Relaxed point defects in PbAs2O6 (P-31m)

Each is one defect in a periodic cell, named by the atoms that it adds and removes. Nearby atoms may have rearranged, and its site needn't be the most stable one. Unless it was free, the lattice is the bulk crystal's, which may come from another functional.

One O vacancy (As16O47Pb8), relaxed in HSE06:
71
Lattice="0 -8.4419 -5.5519 0 -16.8838 0 -9.7479 0 5.5519" pbc="T T T"
O -0.519 -12.623 -3.871
O -0.673 -21.038 -3.803
O -0.927 -18.435 -3.832
O -2.991 -16.846 -3.838
O -0.927 -15.241 -3.849
O -0.902 -10.028 -3.78
O -0.975 -6.805 -3.838
As -0.019 -19.65 -2.82
As -2.429 -18.248 -2.821
As -2.443 -15.417 -2.843
As -0.016 -11.254 -2.774
As -2.442 -9.856 -2.804
As -2.462 -7.059 -2.83
As -0.094 -5.575 -2.802
O -4.2 -21.157 -1.863
O -3.987 -15.264 -1.904
O -6.373 -22.711 -1.835
O -1.492 -19.401 -1.769
O -3.907 -18.531 -1.774
O -1.877 -16.83 -1.773
O -1.506 -14.255 -1.8
O -4.391 -12.702 -1.832
O -1.534 -11.079 -1.783
O -6.396 -11.044 -1.8
O -3.942 -10.092 -1.781
O -1.891 -8.446 -1.77
O -3.981 -6.868 -1.829
O -1.588 -5.819 -1.793
O -6.269 -19.738 -1.667
O -6.851 -17.133 -1.554
Pb -0.079 -16.86 -0.209
Pb -7.286 -12.777 -0.224
Pb -4.907 -16.883 -0.082
Pb -2.503 -12.669 -0.072
Pb -2.418 -4.17 -0.051
Pb -7.329 -21.22 0.043
Pb -4.85 -8.401 -0.03
O -5.728 -6.647 1.389
O -5.434 -4.145 1.637
O -8.255 -19.476 1.728
O -5.805 -18.461 1.725
O -7.885 -16.878 1.712
O -5.834 -15.26 1.66
O -8.248 -14.284 1.692
O -3.399 -14.338 1.66
O -5.406 -12.654 1.669
O -3.356 -10.992 1.677
O -3.303 -5.761 1.67
O -8.396 -5.717 1.664
O -3.362 -2.598 1.709
O -2.999 -0.03 1.707
O -8.21 -10.876 1.819
O -5.836 -10.043 1.905
As -7.46 -7.054 2.529
As -4.9 -5.631 2.577
As -7.31 -18.271 2.735
As -7.31 -15.47 2.716
As -9.739 -14.054 2.711
As -4.875 -14.089 2.688
As -4.798 -11.3 2.726
As -4.877 -2.804 2.722
As -7.229 -10.09 3.099
O -6.43 -5.935 3.564
O -9.178 -12.69 3.747
O -8.819 -18.459 3.767
O -6.747 -16.863 3.766
O -8.822 -15.266 3.75
O -8.89 -6.724 3.763
O -9.237 -4.166 3.78
O -8.833 -10.218 3.962
Pb -9.691 -8.375 5.459
